Relaxed structures from a DFT study of Y on Cu's site at the top of the slip by 1/6[11-2] on (111) in Cu (Fm-3m)

They can include metastable forms and reference structures, such as a clean host or a free molecule. Learned potentials proposed many of the starting structures, and made any amorphous part.

A guest at one site (Cu131Y), relaxed in r2SCAN with the slip held:
132
Lattice="7.5852 -4.3793 0 0 8.7586 0 -0.5942 -0.343 22.775" pbc="T T T"
Cu 6.32 -3.649 0.981
Cu 2.529 -1.456 0.975
Cu 5.059 -1.46 0.983
Cu 1.262 0.729 0.977
Cu 3.793 0.728 0.977
Cu 6.323 0.73 0.983
Cu 0.004 2.918 0.975
Cu 2.527 2.92 0.977
Cu 5.053 2.918 0.974
Cu 1.265 5.111 0.983
Cu 3.793 5.111 0.983
Cu 0 7.298 0.981
Cu 5.058 -2.918 3.045
Cu 1.261 -0.731 3.032
Cu 3.796 -0.73 3.033
Cu 6.336 -0.737 3.029
Cu -0.003 1.457 3.032
Cu 2.527 1.459 3.023
Cu 5.057 1.456 3.029
Cu 6.307 3.641 3.023
Cu 1.266 3.652 3.033
Cu 3.79 3.652 3.029
Cu 0.002 5.839 3.045
Cu 2.53 5.856 3.029
Cu 3.795 -2.173 5.108
Cu 6.332 -2.193 5.11
Cu -0.034 -0.02 5.056
Cu 2.527 -0.003 5.073
Cu 5.089 -0.019 5.059
Cu 1.261 2.19 5.073
Cu 3.792 2.189 5.068
Cu 6.31 2.18 5.097
Cu 0.015 4.373 5.108
Cu 2.528 4.417 5.059
Cu 5.043 4.375 5.097
Cu 1.267 6.581 5.11
Cu 1.199 0.692 7.064
Cu 3.853 0.695 7.065
Cu 2.529 2.989 7.065
Cu 6.29 -3.67 7.15
Cu 5.085 -1.464 7.169
Cu 2.532 -1.416 7.2
Cu 6.348 0.706 7.152
Cu 0.04 2.9 7.2
Cu 5.025 2.901 7.168
Cu 1.274 5.136 7.169
Cu 3.785 5.145 7.152
Cu -0.034 7.282 7.15
Cu 5.046 -2.906 9.249
Cu 1.156 -0.841 9.242
Cu -0.15 1.422 9.242
Cu 5.198 1.458 9.227
Cu 6.3 3.637 9.24
Cu 3.861 3.773 9.227
Cu 0.006 5.823 9.249
Cu 3.873 -0.81 9.29
Cu 6.342 -0.736 9.254
Y 2.525 1.458 9.321
Cu 1.235 3.759 9.29
Cu 2.533 5.86 9.254
Cu 4.479 -1.837 11.424
Cu 7.01 -1.795 11.392
Cu 0.672 0.388 11.406
Cu 5.712 0.382 11.387
Cu 4.451 2.57 11.387
Cu 6.991 2.58 11.375
Cu 0.648 4.798 11.424
Cu 3.187 4.755 11.387
Cu 5.73 4.764 11.375
Cu 1.951 6.968 11.392
Cu 3.245 0.31 11.595
Cu 1.891 2.655 11.595
Cu 6.988 -3.255 13.463
Cu 3.197 -1.125 13.54
Cu 5.716 -1.061 13.467
Cu 1.925 1.111 13.523
Cu 4.48 1.135 13.513
Cu 6.984 1.132 13.464
Cu 0.624 3.331 13.54
Cu 3.223 3.312 13.513
Cu 5.743 3.316 13.454
Cu 1.939 5.481 13.467
Cu 4.472 5.482 13.464
Cu 0.675 7.679 13.463
Cu 5.726 -2.527 15.527
Cu 1.931 -0.35 15.549
Cu 4.459 -0.342 15.546
Cu 0.662 1.848 15.549
Cu 5.733 1.859 15.537
Cu 1.933 4.033 15.546
Cu 4.476 4.036 15.537
Cu 6.998 4.04 15.524
Cu 0.675 6.223 15.527
Cu 6.972 -0.327 15.552
Cu 3.197 1.846 15.556
Cu 3.203 6.202 15.552
Cu 4.463 -1.803 17.594
Cu 6.988 -1.799 17.593
Cu 0.669 0.386 17.595
Cu 3.197 0.385 17.601
Cu 5.721 0.393 17.6
Cu 1.932 2.576 17.601
Cu 4.464 2.577 17.596
Cu 6.995 2.579 17.586
Cu 0.67 4.767 17.594
Cu 3.201 4.758 17.6
Cu 5.73 4.768 17.586
Cu 1.936 6.951 17.593
Cu 6.989 -3.261 19.645
Cu 3.198 -1.075 19.65
Cu 5.727 -1.071 19.649
Cu 1.933 1.116 19.648
Cu 6.992 1.119 19.645
Cu 0.668 3.307 19.65
Cu 5.728 3.307 19.646
Cu 1.935 5.495 19.649
Cu 4.465 5.496 19.645
Cu 0.67 7.684 19.645
Cu 4.461 1.118 19.652
Cu 3.199 3.305 19.652
Cu 5.727 -2.533 21.702
Cu 1.933 -0.343 21.698
Cu 4.463 -0.344 21.701
Cu 6.991 -0.341 21.702
Cu 0.67 1.846 21.698
Cu 3.196 1.845 21.702
Cu 5.728 1.846 21.701
Cu 1.934 4.037 21.701
Cu 4.463 4.038 21.701
Cu 6.991 4.036 21.698
Cu 0.67 6.226 21.702
Cu 3.2 6.225 21.702

A guest at one site (Cu131Y), relaxed in r2SCAN with the slip held:
132
Lattice="7.5852 -4.3793 0 0 8.7586 0 -0.5942 -0.343 22.775" pbc="T T T"
Cu 6.319 -3.653 0.965
Cu 2.532 -1.461 0.966
Cu 5.073 -1.469 0.961
Cu 1.265 0.73 0.956
Cu 3.794 0.726 0.965
Cu 6.321 0.73 0.979
Cu 0.001 2.923 0.966
Cu 2.526 2.923 0.965
Cu 5.042 2.911 0.96
Cu 1.264 5.127 0.961
Cu 3.793 5.109 0.979
Cu -0.004 7.299 0.965
Cu 5.068 -2.927 3.04
Cu 3.828 -0.751 2.991
Cu 1.264 -0.732 3.003
Cu 6.334 -0.734 3.041
Cu -0.002 1.461 3.003
Cu 2.529 1.46 3.003
Cu 5.046 1.451 3.038
Cu 3.78 3.644 3.038
Cu 6.286 3.629 2.99
Cu 1.264 3.69 2.991
Cu -0.001 5.852 3.04
Cu 2.531 5.852 3.041
Cu -0.064 -0.037 4.994
Cu 2.593 -0.038 4.994
Cu 1.263 2.265 4.994
Cu 3.82 -2.199 5.098
Cu 6.351 -2.205 5.121
Cu 5.08 -0.018 5.095
Cu 3.761 2.172 5.118
Cu 6.293 2.178 5.092
Cu 0.006 4.408 5.098
Cu 2.524 4.408 5.095
Cu 5.033 4.361 5.092
Cu 1.266 6.603 5.121
Cu 6.194 -3.647 7.181
Cu 2.588 -1.571 7.198
Cu 5.054 -1.456 7.19
Y 1.267 0.732 7.232
Cu 3.92 0.732 7.19
Cu 6.322 0.727 7.181
Cu 5.057 2.92 7.178
Cu -0.066 3.027 7.198
Cu 2.594 3.029 7.19
Cu 1.266 5.105 7.19
Cu 3.79 5.112 7.181
Cu -0.062 7.188 7.181
Cu 6.35 3.666 9.24
Cu 5.019 -2.899 9.267
Cu 3.752 -0.706 9.267
Cu 6.288 -0.728 9.297
Cu 5.105 1.481 9.271
Cu 1.265 3.603 9.267
Cu 3.835 3.68 9.271
Cu -0.002 5.796 9.267
Cu 2.514 5.81 9.297
Cu 1.245 -0.823 9.43
Cu -0.09 1.489 9.43
Cu 2.645 1.527 9.418
Cu 4.47 -1.796 11.396
Cu 5.721 0.404 11.406
Cu 4.449 2.569 11.395
Cu 6.998 2.581 11.379
Cu 0.679 4.77 11.396
Cu 3.211 4.753 11.406
Cu 5.734 4.77 11.379
Cu 6.97 -1.759 11.479
Cu 0.675 0.39 11.458
Cu 3.193 0.356 11.453
Cu 1.905 2.587 11.453
Cu 1.962 6.915 11.479
Cu 5.73 3.308 13.448
Cu 6.985 -3.261 13.479
Cu 3.203 -1.08 13.494
Cu 5.711 -1.056 13.49
Cu 1.934 1.116 13.496
Cu 4.463 1.123 13.472
Cu 6.994 1.12 13.459
Cu 0.666 3.314 13.494
Cu 3.204 3.303 13.472
Cu 1.941 5.474 13.49
Cu 4.467 5.497 13.459
Cu 0.669 7.68 13.479
Cu 5.724 -2.529 15.525
Cu 1.932 -0.346 15.536
Cu 4.459 -0.336 15.538
Cu 6.989 -0.339 15.533
Cu 0.666 1.846 15.536
Cu 3.2 1.848 15.532
Cu 5.729 1.85 15.518
Cu 1.938 4.029 15.538
Cu 4.466 4.036 15.518
Cu 6.989 4.035 15.524
Cu 0.672 6.222 15.525
Cu 3.201 6.222 15.533
Cu 4.463 -1.801 17.585
Cu 6.989 -1.801 17.584
Cu 0.668 0.386 17.58
Cu 3.197 0.388 17.588
Cu 5.727 0.39 17.582
Cu 1.934 2.574 17.588
Cu 4.464 2.577 17.58
Cu 6.991 2.575 17.577
Cu 0.672 4.766 17.585
Cu 3.202 4.765 17.582
Cu 5.726 4.767 17.577
Cu 1.934 6.953 17.584
Cu 6.991 -3.264 19.631
Cu 3.199 -1.074 19.636
Cu 5.727 -1.07 19.637
Cu 1.931 1.115 19.636
Cu 4.463 1.117 19.637
Cu 6.991 1.117 19.636
Cu 0.669 3.307 19.636
Cu 3.199 3.307 19.637
Cu 5.727 3.307 19.631
Cu 1.937 5.495 19.637
Cu 4.463 5.496 19.636
Cu 0.669 7.686 19.631
Cu 5.731 -2.535 21.683
Cu 1.935 -0.345 21.686
Cu 4.464 -0.344 21.692
Cu 6.991 -0.341 21.692
Cu 0.669 1.848 21.686
Cu 3.194 1.844 21.684
Cu 5.726 1.846 21.69
Cu 1.934 4.038 21.692
Cu 4.462 4.036 21.69
Cu 6.99 4.035 21.685
Cu 0.67 6.231 21.683
Cu 3.201 6.225 21.692

A guest at one site (Cu131Y), relaxed in r2SCAN with the slip held:
132
Lattice="7.5852 -4.3793 0 0 8.7586 0 -0.5942 -0.343 22.775" pbc="T T T"
Cu 6.319 -3.648 0.934
Cu 2.568 -1.482 0.922
Cu 1.266 0.731 0.935
Cu 5.018 2.897 0.922
Cu 0 2.965 0.922
Cu 0 7.296 0.934
Cu 5.071 -1.465 0.976
Cu 3.781 0.721 0.976
Cu 6.318 0.745 0.976
Cu 2.515 2.914 0.976
Cu 1.267 5.124 0.976
Cu 3.804 5.1 0.976
Cu 1.335 -0.772 2.916
Cu -0.001 1.542 2.916
Cu 6.25 3.609 2.917
Cu 3.817 -0.749 3.034
Cu 6.326 -0.698 3.034
Cu 5.027 1.448 3.033
Cu 3.768 3.629 3.033
Cu 1.26 3.681 3.034
Cu 2.559 5.827 3.034
Cu 5.089 -2.937 3.057
Cu 2.496 1.441 3.057
Cu 0.001 5.876 3.057
Cu 3.792 -2.189 5.127
Cu 6.257 -2.079 5.128
Y 0 0 5.132
Cu 2.655 0 5.128
Cu 5.057 0 5.126
Cu 6.258 2.079 5.126
Cu 3.793 2.19 5.126
Cu 1.328 2.299 5.128
Cu 0 4.378 5.127
Cu 2.528 4.379 5.126
Cu 4.93 4.381 5.126
Cu 1.328 6.458 5.128
Cu 2.495 -1.441 7.198
Cu 5.025 -1.449 7.221
Cu 3.818 0.75 7.218
Cu 6.326 0.697 7.217
Cu 0 2.881 7.198
Cu 2.558 2.932 7.218
Cu 5.09 2.939 7.194
Cu 1.258 5.076 7.221
Cu 3.766 5.131 7.217
Cu 6.248 -3.606 7.343
Cu 1.338 0.773 7.343
Cu 0.001 7.214 7.343
Cu 5.012 -2.903 9.34
Cu 1.268 -0.728 9.324
Cu 3.782 -0.722 9.283
Cu 6.314 -0.749 9.275
Cu 0.004 1.462 9.324
Cu 2.581 1.49 9.335
Cu 5.074 1.464 9.269
Cu 1.266 3.637 9.283
Cu 6.319 3.648 9.323
Cu 3.805 3.662 9.269
Cu -0.008 5.792 9.34
Cu 2.508 5.843 9.275
Cu 4.456 -1.785 11.426
Cu 6.982 -1.797 11.412
Cu 0.67 0.387 11.426
Cu 3.196 0.379 11.415
Cu 5.732 0.392 11.393
Cu 1.926 2.578 11.415
Cu 4.459 2.575 11.389
Cu 6.995 2.576 11.418
Cu 0.682 4.751 11.426
Cu 3.205 4.768 11.393
Cu 5.728 4.77 11.418
Cu 1.934 6.945 11.412
Cu 6.99 -3.26 13.469
Cu 3.194 -1.071 13.473
Cu 5.726 -1.069 13.466
Cu 1.936 1.118 13.469
Cu 4.464 1.118 13.456
Cu 6.992 1.115 13.462
Cu 0.669 3.301 13.473
Cu 3.2 3.307 13.456
Cu 5.725 3.305 13.461
Cu 1.937 5.493 13.466
Cu 4.462 5.498 13.462
Cu 0.671 7.684 13.469
Cu 5.725 -2.532 15.518
Cu 1.933 -0.342 15.522
Cu 4.463 -0.341 15.516
Cu 6.992 -0.343 15.519
Cu 0.671 1.845 15.522
Cu 3.2 1.847 15.517
Cu 5.727 1.845 15.513
Cu 1.936 4.035 15.516
Cu 4.461 4.037 15.513
Cu 6.99 4.036 15.514
Cu 0.67 6.224 15.518
Cu 3.199 6.226 15.519
Cu 4.463 -1.801 17.571
Cu 6.99 -1.802 17.57
Cu 0.667 0.385 17.569
Cu 3.199 0.386 17.571
Cu 5.726 0.387 17.57
Cu 1.934 2.577 17.571
Cu 4.463 2.577 17.567
Cu 6.99 2.578 17.565
Cu 0.672 4.766 17.571
Cu 3.199 4.765 17.57
Cu 5.727 4.765 17.565
Cu 1.934 6.955 17.57
Cu 6.99 -3.261 19.62
Cu 3.2 -1.074 19.626
Cu 5.727 -1.07 19.626
Cu 1.93 1.114 19.618
Cu 4.461 1.116 19.625
Cu 6.991 1.122 19.617
Cu 0.67 3.308 19.626
Cu 3.197 3.306 19.625
Cu 5.726 3.306 19.619
Cu 1.936 5.495 19.626
Cu 4.467 5.494 19.617
Cu 0.671 7.684 19.62
Cu 5.728 -2.528 21.674
Cu 1.936 -0.347 21.674
Cu 4.462 -0.343 21.689
Cu 6.991 -0.323 21.67
Cu 3.182 1.837 21.669
Cu 5.722 1.846 21.674
Cu 0.668 1.85 21.674
Cu 1.934 4.036 21.689
Cu 4.46 4.033 21.674
Cu 6.991 4.036 21.663
Cu 0.675 6.225 21.674
Cu 3.216 6.216 21.67

A guest at one site (Cu131Y), relaxed in r2SCAN with the slip held:
132
Lattice="7.5852 -4.3793 0 0 8.7586 0 -0.5942 -0.343 22.775" pbc="T T T"
Cu 5.057 -1.46 0.997
Cu 7.521 -1.349 0.997
Y 1.264 0.73 0.997
Cu 3.92 0.73 0.997
Cu 6.321 0.73 0.997
Cu 7.522 2.809 0.997
Cu 5.057 2.92 0.997
Cu 2.592 3.03 0.997
Cu 1.264 5.109 0.997
Cu 3.793 5.109 0.997
Cu 6.194 5.109 0.997
Cu 2.592 7.188 0.997
Cu 5.032 -2.901 3.092
Cu 3.762 -0.712 3.069
Cu 6.292 -0.718 3.092
Cu 5.081 1.479 3.092
Cu 1.264 3.614 3.069
Cu 3.821 3.661 3.092
Cu 6.351 3.667 3.069
Cu 0.004 5.808 3.092
Cu 2.524 5.808 3.092
Cu 1.265 -0.813 3.207
Cu -0.072 1.502 3.207
Cu 2.6 1.501 3.207
Cu 3.78 -2.185 5.15
Cu 6.283 -2.168 5.202
Cu -0.003 -0.001 5.187
Cu 2.531 -0.001 5.188
Cu 5.047 0.008 5.15
Cu 1.264 2.193 5.188
Cu 3.83 2.211 5.202
Cu 6.333 2.194 5.151
Cu -0.002 4.367 5.15
Cu 2.531 4.366 5.15
Cu 5.067 4.388 5.151
Cu 1.264 6.525 5.202
Cu 6.319 -3.646 7.224
Cu 2.528 -1.464 7.223
Cu 5.042 -1.451 7.229
Cu 1.264 0.73 7.233
Cu 3.795 0.733 7.224
Cu 6.321 0.73 7.213
Cu -0.004 2.921 7.223
Cu 2.532 2.92 7.224
Cu 5.071 2.928 7.23
Cu 1.264 5.092 7.229
Cu 3.793 5.109 7.213
Cu 0.002 7.295 7.224
Cu 5.056 -2.919 9.275
Cu 1.265 -0.732 9.277
Cu 3.788 -0.728 9.282
Cu 6.32 -0.729 9.274
Cu -0.001 1.461 9.277
Cu 2.53 1.46 9.279
Cu 5.058 1.46 9.275
Cu 1.264 3.645 9.282
Cu 3.793 3.65 9.275
Cu 6.326 3.652 9.282
Cu 0 5.838 9.275
Cu 2.528 5.838 9.274
Cu 4.463 -1.802 11.387
Cu 6.99 -1.803 11.387
Cu 0.67 0.387 11.383
Cu 3.199 0.388 11.39
Cu 5.727 0.387 11.384
Cu 1.936 2.576 11.39
Cu 4.463 2.577 11.387
Cu 6.991 2.574 11.386
Cu 0.67 4.766 11.387
Cu 3.198 4.766 11.384
Cu 5.725 4.767 11.386
Cu 1.934 6.955 11.387
Cu 6.992 -3.264 13.437
Cu 3.198 -1.073 13.439
Cu 5.727 -1.072 13.441
Cu 1.932 1.116 13.439
Cu 4.464 1.116 13.441
Cu 6.99 1.116 13.44
Cu 0.67 3.306 13.439
Cu 3.199 3.308 13.441
Cu 5.727 3.307 13.438
Cu 1.935 5.496 13.441
Cu 4.462 5.496 13.44
Cu 0.67 7.687 13.437
Cu 5.731 -2.535 15.487
Cu 1.935 -0.344 15.49
Cu 4.463 -0.344 15.494
Cu 6.991 -0.342 15.495
Cu 0.669 1.848 15.49
Cu 3.195 1.845 15.488
Cu 5.726 1.846 15.494
Cu 1.934 4.037 15.494
Cu 4.462 4.036 15.494
Cu 6.99 4.036 15.491
Cu 0.67 6.23 15.487
Cu 3.2 6.226 15.495
Cu 4.478 -1.812 17.539
Cu 6.992 -1.799 17.544
Cu 0.671 0.387 17.535
Cu 3.201 0.384 17.544
Cu 1.933 2.58 17.544
Cu 4.448 2.568 17.538
Cu 6.987 2.576 17.544
Cu 0.67 4.784 17.539
Cu 5.724 4.763 17.544
Cu 1.938 6.955 17.544
Cu 5.727 0.387 17.555
Cu 3.198 4.766 17.555
Cu 6.988 -3.261 19.581
Cu 3.236 -1.095 19.567
Cu 5.739 -1.077 19.618
Cu 1.937 1.118 19.581
Cu 4.453 1.108 19.618
Cu 6.989 1.13 19.618
Cu 0.67 3.35 19.567
Cu 3.186 3.302 19.618
Cu 5.689 3.285 19.567
Cu 1.937 5.509 19.618
Cu 4.473 5.488 19.618
Cu 0.67 7.683 19.581
Cu 2.006 -0.385 21.561
Cu 0.669 1.93 21.561
Cu 6.919 3.995 21.562
Cu 5.757 -2.55 21.7
Cu 4.487 -0.362 21.677
Cu 6.995 -0.312 21.677
Cu 3.168 1.829 21.7
Cu 5.698 1.835 21.677
Cu 4.438 4.017 21.677
Cu 1.93 4.067 21.677
Cu 3.227 6.214 21.677
Cu 0.67 6.261 21.7

A guest at one site (Cu131Y), relaxed in r2SCAN with the slip held:
132
Lattice="7.5852 -4.3793 0 0 8.7586 0 -0.5942 -0.343 22.775" pbc="T T T"
Cu 6.35 -3.638 1.026
Cu 2.532 -1.49 1.026
Cu 5.053 -1.491 1.026
Cu 1.295 0.747 1.004
Cu 6.29 0.747 1.004
Cu -0.025 2.938 1.026
Cu 1.235 5.121 1.026
Cu 3.792 5.074 1.004
Cu 0.025 7.318 1.026
Cu 3.793 0.647 1.142
Cu 2.457 2.962 1.142
Cu 5.128 2.961 1.142
Cu 5.059 -2.932 3.085
Cu 3.793 -0.773 3.137
Cu 1.276 -0.726 3.085
Cu 6.309 -0.726 3.085
Cu 0.01 1.468 3.085
Cu 2.526 1.458 3.122
Cu 5.06 1.458 3.123
Cu 1.227 3.671 3.137
Cu 3.793 3.652 3.123
Cu 6.358 3.671 3.137
Cu -0.01 5.847 3.085
Cu 2.526 5.826 3.085
Cu 6.321 -2.19 5.149
Cu 1.264 6.569 5.149
Cu 3.793 -2.207 5.165
Cu 0.014 0.008 5.165
Cu 2.53 -0.003 5.159
Cu 5.056 -0.004 5.159
Cu 1.262 2.193 5.159
Cu 3.792 2.189 5.168
Cu 6.323 2.193 5.159
Cu -0.015 4.388 5.165
Cu 2.525 4.38 5.159
Cu 5.06 4.38 5.159
Cu 6.321 -3.649 7.209
Cu 2.529 -1.461 7.209
Cu 5.056 -1.461 7.208
Cu 1.268 0.732 7.215
Cu 3.793 0.729 7.212
Cu 6.317 0.732 7.215
Cu -0.001 2.92 7.209
Cu 2.528 2.921 7.212
Cu 5.058 2.92 7.212
Cu 1.263 5.109 7.208
Cu 3.793 5.105 7.215
Cu 0.001 7.299 7.209
Cu 5.057 -2.919 9.264
Cu 1.265 -0.731 9.263
Cu 3.793 -0.731 9.266
Cu 6.321 -0.731 9.263
Cu -0.001 1.461 9.263
Cu 2.53 1.461 9.265
Cu 5.056 1.46 9.267
Cu 3.793 3.648 9.267
Cu 6.321 3.649 9.267
Cu 1.264 3.65 9.266
Cu 0 5.839 9.264
Cu 2.527 5.84 9.263
Cu 4.464 -1.803 11.375
Cu 6.991 -1.803 11.374
Cu 0.67 0.387 11.371
Cu 3.198 0.388 11.371
Cu 5.727 0.386 11.372
Cu 1.935 2.576 11.371
Cu 4.461 2.575 11.373
Cu 6.992 2.575 11.375
Cu 0.67 4.767 11.375
Cu 3.198 4.767 11.372
Cu 5.726 4.768 11.375
Cu 1.934 6.956 11.374
Cu 6.99 -3.263 13.429
Cu 3.198 -1.068 13.423
Cu 5.728 -1.073 13.43
Cu 1.933 1.116 13.426
Cu 4.463 1.116 13.426
Cu 6.992 1.116 13.43
Cu 0.674 3.304 13.423
Cu 3.198 3.308 13.426
Cu 5.723 3.304 13.423
Cu 1.935 5.497 13.43
Cu 4.462 5.497 13.43
Cu 0.669 7.685 13.429
Cu 5.727 -2.533 15.489
Cu 7.006 -0.352 15.473
Cu 1.931 -0.344 15.479
Cu 4.466 -0.344 15.479
Cu 0.668 1.844 15.479
Cu 3.199 1.847 15.47
Cu 5.729 1.844 15.479
Cu 1.935 4.04 15.479
Cu 4.461 4.04 15.479
Cu 6.977 4.028 15.473
Cu 0.67 6.226 15.489
Cu 3.198 6.243 15.473
Cu 0.633 0.365 17.502
Cu 3.198 0.384 17.515
Cu 5.764 0.365 17.501
Cu 1.931 2.578 17.515
Cu 4.465 2.578 17.516
Cu 3.198 4.81 17.501
Cu 4.465 -1.79 17.553
Cu 7.001 -1.811 17.553
Cu 6.981 2.568 17.553
Cu 0.682 4.762 17.553
Cu 5.715 4.762 17.553
Cu 1.932 6.969 17.553
Cu 1.863 1.075 19.496
Cu 4.534 1.075 19.496
Cu 3.198 3.389 19.496
Cu 6.966 -3.282 19.612
Cu 5.756 -1.085 19.612
Cu 3.199 -1.038 19.635
Cu 7.016 1.098 19.612
Cu 0.701 3.289 19.635
Cu 5.696 3.289 19.634
Cu 1.938 5.527 19.612
Cu 4.459 5.527 19.612
Cu 0.641 7.674 19.612
Cu 5.727 -2.533 21.707
Cu 1.871 -0.453 21.706
Cu 4.527 -0.454 21.707
Cu 6.991 -0.343 21.707
Cu 0.543 1.847 21.706
Y 3.198 1.847 21.707
Cu 5.854 1.846 21.707
Cu 6.991 4.036 21.707
Cu 1.87 4.147 21.707
Cu 4.526 4.147 21.707
Cu 0.67 6.226 21.707
Cu 3.198 6.226 21.707
